Relaxed crystal structures

CaMnO2Cl (C2/m), relaxed in r2SCAN+U:
{"group": "C2/m", "cell": {"a": 9.828, "b": 3.803, "c": 8.921, "beta": 103.34}, "sites": [["Ca", "4i", 0.1035, 0, 0.2939], ["Mn", "4i", 0.3525, 0, 0.9755], ["O", "4i", 0.1947, 0, 0.0682], ["O", "4i", 0.4746, 0, 0.8424], ["Cl", "4i", 0.164, 0, 0.6212]]}

Na2MnIrO6 (C2/m), relaxed in r2SCAN+U:
{"group": "C2/m", "cell": {"a": 9.084, "b": 5.287, "c": 5.282, "beta": 125.44}, "sites": [["Na", "4i", 0.2503, 0, 0.763], ["Mn", "2a", 0, 0, 0], ["Ir", "2d", 0, 0.5, 0.5], ["O", "4i", 0.2491, 0, 0.3401], ["O", "8j", 0.0481, 0.2482, 0.7995]]}

K2MnIrO6 (Fm-3m), relaxed in r2SCAN+U:
{"group": "Fm-3m", "cell": {"a": 7.741}, "sites": [["K", "8c", 0.25, 0.25, 0.25], ["Mn", "4a", 0, 0, 0], ["Ir", "4b", 0.5, 0.5, 0.5], ["O", "24e", 0.2526, 0, 0]]}

Ni4MnO5 (R-3m), relaxed in r2SCAN+U:
{"group": "R-3m", "cell": {"a": 2.994, "c": 36.589}, "sites": [["Mn", "3a", 0, 0, 0], ["Ni", "6c", 0, 0, 0.1993], ["Ni", "6c", 0, 0, 0.402], ["O", "6c", 0, 0, 0.1014], ["O", "6c", 0, 0, 0.2973], ["O", "3b", 0, 0, 0.5]]}

Sr2CuMnO5 (Pmmm), relaxed in r2SCAN+U:
{"group": "Pmmm", "cell": {"a": 3.697, "b": 3.847, "c": 7.712}, "sites": [["Sr", "2t", 0.5, 0.5, 0.2425], ["Mn", "1a", 0, 0, 0], ["Cu", "1c", 0, 0, 0.5], ["O", "1b", 0.5, 0, 0], ["O", "1e", 0, 0.5, 0], ["O", "2q", 0, 0, 0.2522], ["O", "1g", 0, 0.5, 0.5]]}

Ca2CuMnO5 (Pmmm), relaxed in r2SCAN+U:
{"group": "Pmmm", "cell": {"a": 3.57, "b": 3.786, "c": 7.591}, "sites": [["Ca", "2t", 0.5, 0.5, 0.2389], ["Mn", "1a", 0, 0, 0], ["Cu", "1c", 0, 0, 0.5], ["O", "1b", 0.5, 0, 0], ["O", "1e", 0, 0.5, 0], ["O", "2q", 0, 0, 0.2523], ["O", "1g", 0, 0.5, 0.5]]}

CuNi3MnO5 (Cm), relaxed in r2SCAN+U:
{"group": "Cm", "cell": {"a": 5.324, "b": 2.94, "c": 12.642, "beta": 102.74}, "sites": [["Mn", "2a", 0, 0, 0], ["Ni", "2a", 0.4419, 0, 0.204], ["Cu", "2a", 0.7816, 0, 0.4041], ["Ni", "2a", 0.1222, 0, 0.6037], ["Ni", "2a", 0.5587, 0, 0.7968], ["O", "2a", 0.7236, 0, 0.1075], ["O", "2a", 0.1725, 0, 0.2971], ["O", "2a", 0.391, 0, 0.5104], ["O", "2a", 0.8409, 0, 0.7004], ["O", "2a", 0.2771, 0, 0.8935]]}
